Relaxed structures: In0.1875Al0.125Ga0.6875As/Al0.875Ga0.125As0.9375P0.0625 on GaAs(001)

Each layer is strained to the substrate's lattice, and an alloy is one quasirandom cell.

A superlattice of the two layers (Al23As46Ga20In5P2), relaxed in r2SCAN:
96
Lattice="7.9917 0 0 0 7.9917 0 0 0 34.3878" pbc="T T T"
Ga 4.008 3.995 0.743
Ga 7.978 3.995 0.705
In 3.996 0.001 0.77
In 7.99 0.001 0.762
As 1.975 3.997 2.152
As 6.015 3.995 2.174
As 1.994 0 2.387
As 5.996 0.001 2.389
Ga 1.975 2.059 3.675
Ga 6.014 2.053 3.685
Ga 1.975 5.934 3.675
Ga 6.012 5.938 3.682
As 3.992 2.105 5.048
As 3.992 5.888 5.046
As 0.001 2.01 5.139
As 7.99 5.98 5.137
In 3.993 0 6.563
Ga 0 3.997 6.556
Ga 3.995 3.998 6.552
Al 0 7.989 6.574
As 1.998 3.987 7.963
As 5.993 3.995 7.962
As 6.085 0 8.101
As 1.901 7.989 8.103
Al 1.983 2.043 9.442
Ga 6.009 2.051 9.447
Ga 1.983 5.935 9.44
Ga 6.008 5.94 9.444
As 3.992 2.095 10.832
As 3.994 5.902 10.834
As 0.005 2.114 10.866
As 0.001 5.883 10.867
In 3.998 0.003 12.36
In 7.99 0.003 12.364
Ga 0.003 3.997 12.4
Ga 3.993 3.997 12.363
As 2.007 3.998 13.83
As 5.985 3.999 13.811
As 2 0.004 13.982
As 5.993 0.002 13.983
Ga 2.002 2.029 15.317
Ga 5.991 2.042 15.299
Ga 2.002 5.969 15.314
Ga 5.991 5.955 15.299
As 4.007 2.015 16.732
As 7.982 2.018 16.726
As 4.005 5.982 16.729
As 7.984 5.979 16.723
Al 4.043 0.001 18.137
Al 7.946 0.001 18.131
Al 3.999 4 18.143
Al 7.99 4 18.142
As 1.997 0.003 19.506
P 5.996 0.002 19.516
As 2 3.997 19.546
As 5.994 3.996 19.548
Al 5.995 1.949 20.906
Al 1.998 1.989 20.939
Al 1.997 6.008 20.934
Ga 5.994 6.045 20.91
As 4.005 1.992 22.336
As 7.984 1.99 22.337
As 4 6.001 22.339
As 7.989 6.004 22.341
Al 7.985 3.995 23.749
Ga 3.998 0.001 23.759
Al 7.991 0.003 23.754
Al 4.005 3.994 23.753
As 1.994 0 25.168
As 5.998 0 25.169
As 1.998 3.997 25.174
As 5.996 3.996 25.176
Al 1.999 1.986 26.592
Al 5.993 1.992 26.583
Al 1.999 6.006 26.591
Al 5.994 5.999 26.583
As 4.003 1.976 28.004
As 7.985 1.974 28.005
As 4.002 6.014 28.002
As 7.986 6.016 28.004
Al 3.998 3.996 29.376
Al 7.99 3.996 29.377
Al 4.039 7.989 29.46
Al 7.95 7.989 29.466
As 2.002 0 30.847
As 1.999 3.994 30.775
As 5.993 3.987 30.776
P 5.991 7.987 30.844
Al 2.002 2.028 32.226
Al 5.99 1.98 32.188
Al 2.002 5.961 32.219
Ga 5.991 5.997 32.188
As 4.006 2.081 33.615
As 7.981 2.073 33.598
As 4.002 5.911 33.617
As 7.986 5.919 33.601
